Relaxed crystal structures

Ag2CdSiTe4 (I-42m), relaxed in HSE06+D3:
{"group": "I-42m", "cell": {"a": 6.189, "c": 12.505}, "sites": [["Ag", "4d", 0, 0.5, 0.25], ["Cd", "2a", 0, 0, 0], ["Si", "2b", 0, 0, 0.5], ["Te", "8i", 0.2277, 0.2277, 0.3792]]}

Ag2CdSiTe4 (I-4), relaxed in HSE06+D3:
{"group": "I-4", "cell": {"a": 6.307, "c": 12.062}, "sites": [["Ag", "2a", 0, 0, 0], ["Ag", "2c", 0, 0.5, 0.25], ["Cd", "2d", 0, 0.5, 0.75], ["Si", "2b", 0, 0, 0.5], ["Te", "8g", 0.2654, 0.2725, 0.1171]]}

Cd3Te2S (P3m1), relaxed in HSE06+D3:
{"group": "P3m1", "cell": {"a": 4.405, "c": 10.823}, "sites": [["Cd", "1a", 0, 0, 0], ["Cd", "1b", "1/3", "2/3", 0.3561], ["Cd", "1c", "2/3", "1/3", 0.6458], ["Te", "1a", 0, 0, 0.7442], ["Te", "1b", "1/3", "2/3", 0.0981], ["S", "1c", "2/3", "1/3", 0.414]]}

Cd3Te2S (Cc), relaxed in HSE06+D3:
{"group": "Cc", "cell": {"a": 7.625, "b": 13.214, "c": 7.607, "beta": 109.27}, "sites": [["S", "4a", 0, 0.0773, 0], ["Te", "4a", 0.0019, 0.4141, 0.0013], ["Te", "4a", -0.001, 0.7547, 0.0016], ["Cd", "4a", 0.3506, 0.0832, 0.114], ["Cd", "4a", 0.3897, 0.4287, 0.1465], ["Cd", "4a", 0.3829, 0.7337, 0.1153]]}

Cd5TeS4 (I-4m2), relaxed in HSE06+D3:
{"group": "I-4m2", "cell": {"a": 4.215, "c": 29.419}, "sites": [["Cd", "2a", 0, 0, 0], ["Cd", "4e", 0, 0, 0.1898], ["Cd", "4e", 0, 0, 0.4054], ["Te", "2c", 0, 0.5, 0.25], ["S", "4f", 0, 0.5, 0.0473], ["S", "4f", 0, 0.5, 0.6421]]}

Cd5TeS4 (I-4), relaxed in HSE06+D3:
{"group": "I-4", "cell": {"a": 9.367, "c": 5.938}, "sites": [["Te", "2a", 0, 0, 0], ["S", "8g", 0.1937, 0.4009, -0.0015], ["Cd", "2c", 0, 0.5, 0.25], ["Cd", "8g", 0.1089, 0.2121, 0.7247]]}
